Relaxed structures: amorphous Sb20Ge14Se66

A learned potential made each cell by melting and quenching, and DFT then relaxed it at 0 K.

A cell of the glass, with its volume free (14 Ge, 20 Sb and 66 Se atoms), relaxed in r2SCAN+rVV10:
100
Lattice="14.5774 0 0 0 14.5774 0 0 0 14.5774" pbc="T T T"
Sb 1.971 9.404 0.016
Ge 13.097 0.781 0.087
Sb 7.656 2.698 0.347
Se 11.301 2.15 0.813
Se 4.366 6.891 0.759
Se 12.212 13.243 0.817
Se 7.664 8.662 0.867
Se 4.182 0.017 0.99
Sb 8.452 11.763 1.173
Se 0.469 1.388 1.278
Se 11.082 7.042 1.646
Se 7.516 4.961 1.704
Se 13.819 9.482 1.651
Se 3.559 3.938 1.852
Se 2.356 7.27 1.957
Ge 10.875 0.158 2.089
Se 6.047 11.422 2.193
Ge 9.397 8.476 2.45
Se 8.602 14.151 2.351
Se 0.804 12.673 2.522
Ge 3.966 1.723 2.611
Se 10.087 10.723 2.929
Ge 5.653 4.371 2.997
Ge 0.736 10.398 3.235
Se 2.82 9.188 3.461
Se 14.151 6.215 3.562
Sb 12.52 8.159 3.552
Se 6.036 2.115 3.738
Sb 6.159 8.048 3.79
Se 11.783 0.819 4.21
Se 2.271 1.343 4.213
Se 10.122 2.502 4.203
Sb 5.928 12.984 4.264
Ge 1.894 13.614 4.417
Se 8.61 7.561 4.498
Se 5.185 5.815 4.81
Se 3.574 11.997 4.963
Sb 12.973 12.512 4.987
Se 14.273 10.187 5.365
Sb 11.182 4.732 5.637
Se 7.158 11.283 5.834
Se 5.581 9.543 5.922
Se 13.455 3.576 6.067
Sb 14.506 5.951 6.201
Se 0.304 13.824 6.199
Se 8.774 14.334 6.201
Sb 8.272 2.337 6.605
Se 2.225 3.491 6.764
Se 12.26 7.013 6.941
Se 4.208 0.345 7.206
Se 11.717 11.876 7.169
Se 3.67 7.484 7.389
Sb 4.761 2.872 7.603
Se 10.12 3.667 7.811
Sb 2.17 11.235 7.869
Ge 10.167 13.507 7.905
Se 6.854 5.482 8.33
Sb 8.918 7.131 8.421
Sb 6.152 13.977 8.579
Se 4.635 11.194 8.755
Ge 5.514 7.328 8.949
Ge 1.817 3.865 9.015
Se 7.172 1.831 9.077
Se 7.218 8.945 9.176
Se 11.154 9.289 9.27
Ge 2.414 7.621 9.405
Se 8.886 12.117 9.409
Se 11 0.519 9.469
Se 0.751 5.932 9.535
Se 1.622 13.208 9.469
Se 14.488 2.537 9.599
Se 1.185 9.621 9.782
Se 3.853 3.233 10.039
Sb 12.236 7.18 10.386
Se 9.834 6.095 10.686
Se 4.181 7.294 10.928
Sb 3.362 11.993 10.947
Ge 10.08 13.462 10.951
Se 5.004 14.264 11.159
Ge 10.881 10.046 11.524
Sb 7.228 4.307 11.706
Se 11.863 12.18 11.836
Ge 14.389 3.033 11.898
Se 8.688 9.93 12.339
Se 13.678 0.762 12.362
Se 6.673 13.063 12.455
Se 8.543 14.421 12.587
Se 12.904 4.687 12.747
Se 6.619 6.659 12.718
Se 1.174 7.654 12.693
Se 12.285 8.538 12.66
Se 1.848 3.835 12.821
Se 9.286 3.825 13.236
Se 5.662 2.933 13.291
Sb 8.981 7.514 13.353
Se 1.587 12.841 13.386
Sb 2.213 0.767 13.976
Sb 0.427 5.649 14.087
Se 4.473 9.027 14.223
Se 3.449 11.786 14.453

A cell of the glass, with its volume free (14 Ge, 20 Sb and 66 Se atoms), relaxed in r2SCAN+rVV10:
100
Lattice="14.5937 0 0 0 14.5937 0 0 0 14.5937" pbc="T T T"
Ge 8.168 2.954 0.262
Sb 0.686 3.373 0.309
Ge 5.604 5.535 0.549
Ge 2.273 14.365 0.521
Ge 13.246 0.014 0.769
Se 6.698 1.129 0.805
Se 7.363 12.126 0.855
Se 10.441 2.531 0.96
Se 0.387 13.018 1.11
Se 13.732 6.186 1.227
Se 7.703 4.942 1.461
Se 8.376 8.176 1.645
Se 11.354 13.411 1.6
Ge 4.817 2.303 1.689
Sb 13.9 8.732 1.786
Se 13.66 2.017 1.949
Sb 9.239 10.653 1.857
Se 3.668 11.53 1.933
Se 4.675 7.171 2.094
Se 3.129 0.804 2.465
Se 6.664 7.84 3.21
Sb 6.03 11.948 3.17
Ge 10.34 2.94 3.323
Se 5.132 3.595 3.678
Se 10.807 5.221 3.685
Se 12.011 8.652 3.708
Se 2.907 4.314 3.807
Se 8.127 2.35 3.994
Sb 8.655 14.357 4.174
Se 8.27 11.022 4.25
Se 6.053 14.236 4.268
Se 14.441 5.064 4.479
Se 0.939 7.131 4.455
Se 11.745 1.502 4.653
Sb 12.697 11.717 4.883
Sb 8.593 5.085 5.148
Ge 13.721 8.37 5.342
Se 4.388 10.996 5.272
Se 0.171 10.42 5.812
Sb 1.935 3.232 6.017
Se 10.984 10.7 6.536
Se 13.174 13.704 6.54
Se 4.069 1.846 6.588
Se 8.927 7.277 6.57
Ge 10.424 1.597 6.698
Sb 12.961 4.803 6.736
Se 6.053 5.031 6.835
Se 8.873 14.413 6.771
Sb 5.253 8.803 6.896
Se 9.758 3.834 7.187
Se 2.548 5.508 7.265
Se 12.943 7.306 7.333
Ge 3.986 12.071 7.426
Se 2.051 13.395 7.41
Se 7.276 10.337 7.459
Se 3.365 9.95 8.29
Sb 11.679 12.528 8.311
Se 5.945 13.038 8.415
Sb 4.733 3.434 8.468
Sb 7.875 5.872 8.484
Se 11.855 1.316 8.625
Se 14.223 3.85 8.926
Se 6.903 2.123 9.146
Ge 1.349 5.417 9.332
Se 5.982 7.514 9.406
Se 13.424 10.941 9.441
Se 9.83 8.951 9.54
Ge 7.472 9.37 9.615
Ge 2.031 13.927 9.743
Ge 5.652 0.288 9.937
Se 0.514 7.51 10.157
Se 14.471 0.115 10.271
Se 10.235 1.435 10.347
Se 3.486 1.064 10.52
Se 11.058 5.313 10.454
Sb 8.358 12.526 10.932
Se 2.96 5.057 11.082
Se 2.223 12.014 11.092
Se 3.763 9.066 11.402
Se 6.791 10.527 11.512
Sb 14.211 12.372 11.467
Ge 2.29 7.264 11.728
Se 10.475 8.861 11.809
Sb 9.332 6.523 11.996
Se 6.668 14.17 12.004
Sb 10.964 3.352 12.176
Se 8.245 3.187 12.51
Se 13.995 4.082 12.823
Se 9.98 11.994 12.897
Se 12.471 0.409 13.14
Se 5.839 6.718 13.126
Sb 12.972 6.748 13.403
Se 1.609 1.304 13.472
Sb 4.379 8.737 13.929
Se 2.1 7.428 14.123
Sb 10.102 14.308 14.065
Se 10.604 5.894 14.154
Se 12.498 9.389 14.385
Se 4.159 3.774 14.508
Se 3.832 12.58 14.467

A cell of the glass, with its volume free (14 Ge, 20 Sb and 66 Se atoms), relaxed in r2SCAN+rVV10:
100
Lattice="14.3668 0 0 0 14.3668 0 0 0 14.3668" pbc="T T T"
Se 12.493 6.472 0.114
Sb 10.197 3.161 0.151
Se 7.318 11.728 0.23
Ge 6.25 2.052 0.51
Sb 3.943 8.152 0.532
Se 0.306 13.487 0.639
Ge 9.527 11.078 0.717
Se 1.118 4.153 0.943
Se 8.485 1.341 0.952
Se 9.142 5.378 0.964
Se 5.757 4.311 1.133
Ge 0.405 6.403 1.072
Ge 12.814 12.292 1.442
Se 4.724 0.523 1.501
Se 3.878 10.638 1.467
Se 6.953 8.215 1.594
Se 13.172 9.945 1.767
Sb 11.327 5.624 2.477
Sb 6.912 10.655 2.609
Se 3.377 7.193 2.857
Se 9.555 10.89 3.045
Se 1.565 0.871 3.409
Se 12.569 2.612 3.388
Se 14.107 6.566 3.371
Sb 0.483 3.938 3.512
Sb 7.863 6.89 3.643
Se 10.361 7.73 3.571
Se 12.249 13.132 3.601
Se 7.9 13.822 3.637
Ge 5.561 14.282 3.649
Sb 3.709 9.681 3.868
Se 1.325 10.705 4.048
Ge 13.659 0.625 4.154
Se 8.583 3.182 4.311
Se 4.101 12.657 4.377
Sb 3.943 3.696 4.652
Se 8.911 0.978 5.13
Se 7.143 8.803 5.309
Se 5.207 1.534 5.393
Se 12.681 9.349 5.586
Sb 2.256 0.428 5.936
Se 5.534 5.327 5.882
Ge 0.62 9.5 5.918
Se 1.936 7.505 6.182
Se 9.707 11.54 6.335
Se 12.268 5.819 6.363
Se 13.983 0.298 6.461
Se 2.337 3.039 6.61
Sb 7.352 3.576 6.601
Se 14.087 4.394 6.578
Sb 9.272 8.945 6.826
Se 6.273 13.183 7.246
Se 10.958 2.208 7.289
Sb 12.234 11.489 7.28
Se 8.762 5.643 7.456
Ge 10.832 4.475 7.696
Se 1.186 10.45 8.108
Ge 1.67 8.134 8.481
Se 7.409 9.581 8.679
Se 3.05 5.204 8.757
Sb 8.251 12.213 8.799
Se 4.463 1.837 8.85
Se 11.621 9.541 8.906
Ge 6.052 0.152 9.2
Se 11.283 13.484 9.156
Sb 0.275 4.802 9.282
Se 14.028 7.293 9.338
Se 8.213 1.13 9.467
Se 0.075 1.76 9.525
Sb 4.023 11.316 9.475
Se 2.467 13.347 9.843
Se 11.863 4.703 9.9
Se 3.442 7.315 9.853
Sb 11.795 1.917 10.025
Se 6.434 4.951 10.1
Se 9.573 7.065 10.833
Se 6.11 12.675 10.798
Se 12.828 12.668 10.789
Sb 4.378 3.606 10.883
Ge 8.327 8.979 10.908
Ge 11.636 10.642 11.001
Se 3.13 10.236 11.59
Se 9.341 11.076 11.586
Ge 0.365 2.203 11.899
Se 0.677 4.591 11.869
Sb 8.322 0.921 12.082
Se 9.293 3.332 12.068
Se 6.341 8.521 12.088
Se 13.068 9.141 12.148
Sb 7.291 6.046 12.327
Sb 2.878 12.993 12.39
Se 5.792 1.564 12.553
Se 12.648 1.587 12.716
Se 2.274 1.317 12.912
Se 0.61 11.995 13.173
Se 4.793 5.241 13.581
Se 1.396 7.969 14.047
Se 11.105 12.615 14.187
Se 9.779 8.835 14.274
Ge 12.101 8.907 14.286

A cell of the glass, with its volume free (14 Ge, 20 Sb and 66 Se atoms), relaxed in r2SCAN+rVV10:
100
Lattice="14.6068 0 0 0 14.6068 0 0 0 14.6068" pbc="T T T"
Se 2.045 11.681 0.027
Ge 4.279 12.268 0.331
Se 11.612 6.272 0.404
Sb 10.926 9.927 0.41
Se 12.418 2.811 0.478
Ge 13.946 6.744 0.632
Sb 13.192 0.269 0.672
Se 2.647 3.633 0.811
Se 14.356 9.057 0.863
Se 5.149 14.417 0.992
Sb 9.544 2.422 1.402
Se 3.488 7.634 1.491
Sb 4.606 5.276 1.642
Se 13.612 12.025 1.697
Se 1.35 0.431 1.832
Se 6.824 2.836 1.791
Se 9.822 11.939 1.754
Se 9.7 8.442 2.137
Se 4.939 11.076 2.312
Sb 1.467 12.507 2.583
Se 14.598 6.041 2.815
Se 9.89 4.54 2.855
Se 12.099 0.502 3.007
Ge 0.051 8.418 3.122
Se 8.588 10.366 3.065
Ge 5.431 13.278 3.074
Sb 3.212 1.578 3.25
Sb 12.185 12.625 3.792
Se 7.628 13.425 3.923
Se 6.723 2.703 4.147
Se 2.049 9.367 4.062
Se 12.79 9.209 4.39
Ge 8.939 3.466 4.717
Se 3.834 14.043 4.655
Se 1.299 2.339 4.797
Se 2.987 5.871 5.01
Se 12.955 4.122 5.23
Se 6.083 8.251 5.183
Se 14.562 12.655 5.218
Se 9.988 1.446 5.473
Sb 11.311 6.18 5.581
Se 9.734 8.901 6.014
Ge 14.071 10.467 5.979
Ge 2.391 3.913 6.185
Se 1.467 9.26 6.33
Ge 7.194 13.154 6.259
Ge 11.913 2.46 6.478
Se 9.195 4.941 6.527
Sb 5.222 6.135 6.494
Se 5.336 11.777 6.804
Se 13.333 0.6 6.932
Se 9.274 12.445 7.021
Se 4.33 3.066 7.262
Sb 7.416 9.032 7.301
Se 6.702 0.603 7.356
Ge 11.187 8.962 7.887
Se 12.751 10.779 7.902
Se 2.409 14.438 7.912
Se 0.888 3.982 8.034
Se 12.174 6.825 8.004
Se 3.803 7.283 8.385
Sb 9.109 0.066 8.634
Se 7.55 6.706 8.596
Se 11.518 3.146 8.724
Sb 4.747 13.373 8.848
Ge 12.769 1.167 9.16
Sb 2.607 2.388 9.161
Se 9.809 9.995 9.57
Se 3.117 11.258 9.729
Sb 0.902 13.532 10.049
Se 11.497 13.921 9.974
Sb 5.567 7.078 10.251
Se 7.877 13.236 10.447
Se 9.006 2.233 10.548
Se 6.46 9.528 10.527
Se 5.428 1.775 10.599
Se 14.585 1.373 10.684
Ge 4.491 10.411 11.485
Se 2.955 4.428 11.577
Se 12.554 4.446 11.621
Ge 10.15 8.834 11.586
Se 2.928 13.77 11.655
Se 9.328 6.606 11.84
Sb 7.466 0.731 11.926
Se 12.484 8.379 11.895
Se 12.062 12.7 12.311
Se 3.325 8.615 12.467
Ge 11.542 6.312 12.621
Sb 11.208 2.405 12.654
Sb 4.471 2.687 12.824
Se 14.275 12.69 12.815
Se 5.604 11.912 12.997
Se 9.122 10.277 13.145
Se 2.592 0.857 13.25
Sb 1.049 3.862 13.316
Se 0.702 6.413 13.368
Se 9.093 3.525 13.715
Se 5.994 5.819 14.122
Se 10.926 13.899 14.079
Sb 5.21 8.298 14.313

A cell of the glass, with its volume free (14 Ge, 20 Sb and 66 Se atoms), relaxed in r2SCAN+rVV10:
100
Lattice="14.5245 0 0 0 14.5245 0 0 0 14.5245" pbc="T T T"
Ge 8.237 0.262 0.018
Se 6.315 13.445 0.1
Sb 2.971 12.711 0.618
Se 7.621 2.431 0.663
Sb 6.198 10.404 0.9
Ge 9.701 11.626 1.144
Se 11.424 3.08 1.405
Se 10.015 14.002 1.357
Se 5.022 8.157 1.475
Se 1.21 11.128 1.727
Se 11.947 11.151 1.849
Ge 0.684 0.344 2.075
Se 10.732 6.981 2.069
Se 0.543 2.768 2.169
Sb 9.086 4.954 2.278
Sb 14.456 6.272 2.315
Se 8.238 10.469 2.569
Se 4.788 11.665 2.731
Se 4.517 3.331 2.829
Se 2.443 6.196 3.037
Se 13.663 8.519 3.1
Se 2.734 0.001 3.226
Se 6.722 0.309 3.371
Sb 2.881 10.003 3.402
Se 6.962 6.216 3.475
Se 13.467 14.173 3.567
Sb 12.832 2.685 3.664
Sb 2.521 2.422 4.276
Sb 11.663 7.036 4.459
Sb 6.229 2.604 4.561
Se 13.623 5.112 4.62
Se 10.261 13.561 4.62
Se 10.047 4.642 5.092
Ge 7.914 13.784 5.129
Ge 2.579 6.835 5.329
Se 2.349 11.667 5.339
Se 14.433 0.934 5.368
Ge 8.17 6.028 5.438
Se 4.611 8.094 5.656
Se 8.85 8.222 6.044
Se 6.868 11.858 5.971
Se 4.504 1.23 6.108
Se 0.739 7.992 6.237
Se 3.151 4.983 6.722
Se 10.938 12.871 6.787
Se 8.02 0.914 6.863
Se 6.999 5.107 7.33
Ge 4.989 6.403 7.327
Sb 2.051 9.999 7.305
Se 11.834 2.098 7.636
Se 14.244 11.206 7.715
Se 12.147 8.313 7.936
Se 0.7 2.526 8.012
Sb 13.725 0.303 8.125
Se 4.683 2.451 8.214
Ge 9.865 7.705 8.162
Sb 6.097 13.127 8.16
Ge 9.535 14.218 8.209
Se 2.582 13.785 8.255
Se 10.128 5.453 8.886
Ge 2.594 1.508 8.984
Sb 12.696 5.992 9.006
Se 5.056 10.955 9.148
Se 4.813 7.5 9.403
Se 8.385 12.539 9.423
Se 10.482 1.499 9.458
Se 8.614 8.976 9.714
Ge 14.038 10.997 10.056
Sb 7.153 6.994 10.536
Sb 3.367 12.444 10.474
Se 12.695 14.42 10.615
Se 5.287 4.234 10.727
Se 1.914 5.597 10.664
Se 1.166 9.391 10.66
Se 11.805 10.454 10.692
Se 5.113 14.259 11.144
Se 0.051 13.019 11.235
Se 2.247 1.652 11.339
Se 12.796 6.956 11.444
Se 6.9 2.673 11.488
Ge 3.127 3.814 11.756
Sb 6.991 12.708 12.097
Se 8.799 0.08 12.233
Ge 0.227 5.918 12.297
Se 10.529 3.161 12.412
Se 6.615 8.564 12.52
Sb 11.825 11.836 12.89
Se 14.131 3.828 13.199
Sb 1.004 9.979 13.245
Ge 8.349 3.639 13.251
Se 3.565 10.829 13.312
Se 9.385 10.911 13.437
Sb 4.513 7.41 13.559
Sb 11.82 4.793 14
Se 3.185 4.03 14.121
Se 8.423 5.816 14.146
Se 0.996 7.433 14.061
Se 5.338 5.011 14.262
Se 0.598 14.075 14.423
Se 12.572 9.865 14.522

A cell of the glass, with its volume free (14 Ge, 20 Sb and 66 Se atoms), relaxed in r2SCAN+rVV10:
100
Lattice="14.4967 0 0 0 14.4967 0 0 0 14.4967" pbc="T T T"
Se 2.632 0.486 0.023
Se 9.23 9.809 0.059
Sb 0.858 13.13 0.323
Se 6.835 3.434 0.532
Se 3.222 4.309 0.773
Ge 6.819 5.845 0.832
Se 9.111 6.298 0.922
Sb 0.859 7.506 0.864
Sb 1.39 2.555 1.117
Se 2.987 8.99 1.072
Se 13.663 9.506 1.091
Se 5.873 10.675 1.433
Se 13.569 0.154 1.53
Se 13.089 4.734 1.637
Sb 9.227 3.814 1.933
Sb 7.63 12.633 1.873
Se 5.73 0.051 2.103
Se 9.513 10.701 2.161
Se 1.773 12.199 2.632
Sb 5.094 3.463 2.651
Se 5.796 5.995 2.95
Se 12.522 2.82 3.042
Ge 0.061 10.551 3.02
Se 2.168 1.639 3.456
Se 11.08 5.955 3.792
Se 8.893 13.904 3.768
Se 12.714 11.722 3.89
Sb 14.067 13.956 4.025
Ge 6.871 0.627 4.133
Se 0.59 5.426 4.283
Se 4.321 8.806 4.346
Se 7.346 2.885 4.427
Se 0.668 8.822 4.518
Sb 4.691 12.202 4.54
Se 11.697 0.604 4.69
Ge 1.644 3.42 4.947
Se 7.14 11.223 5.091
Sb 12.818 4.301 5.16
Se 9.504 6.489 5.417
Se 3.76 4.123 5.706
Sb 10.67 8.814 5.715
Ge 2.612 9.474 5.78
Se 5.37 14.389 5.835
Sb 6.574 8.819 5.885
Se 14.49 2.575 6.407
Se 2.85 11.748 6.391
Ge 11.083 14.241 6.819
Se 10.998 11.87 6.927
Se 12.766 7.889 6.994
Se 11.171 3.891 7.216
Se 8.903 0.325 7.477
Se 5.692 6.033 7.604
Se 2.268 7.928 7.594
Se 9.104 9.107 7.732
Se 2.726 0.956 7.77
Sb 8.585 12.018 7.887
Se 6.342 2.522 8.003
Se 5.57 9.818 8.076
Sb 3.835 3.331 8.227
Se 14.201 11.558 8.529
Se 12.569 0.258 8.603
Ge 4.44 7.834 8.575
Sb 12.78 2.958 9.044
Sb 11.394 6.987 9.003
Sb 7.754 5.443 9.19
Se 5.934 13.374 9.264
Se 13.763 5.898 9.688
Ge 6.09 1.149 9.91
Ge 2.644 0.286 10.046
Sb 14.15 9.436 10.086
Sb 10.257 0.394 10.329
Se 2.995 12.45 10.298
Se 10.568 3.065 10.42
Se 11.629 9.034 10.537
Se 9.403 11.956 10.478
Ge 0.616 12.516 10.489
Se 7.898 7.665 10.602
Se 3.917 7.442 10.831
Se 0.466 0.362 11.018
Se 4.115 1.812 11.143
Se 6.47 4.436 11.221
Se 7.771 1.169 11.579
Sb 7.131 12.837 11.581
Ge 6.038 6.705 11.692
Se 6.41 10.379 12.011
Ge 13.652 5.822 12.075
Se 14.224 11.083 12.131
Se 11.921 14.46 12.485
Se 13.895 3.516 12.702
Se 0.857 7.357 12.725
Se 11.528 6.238 13.04
Se 11.044 10.656 13.294
Se 5.151 13.559 13.261
Se 2.809 10.452 13.685
Ge 5.075 11.253 13.779
Se 5.48 7.193 13.928
Ge 12.022 4.129 14.075
Se 8.529 13.532 14.074
Se 10.293 2.588 14.302
Sb 11.075 13.014 14.427
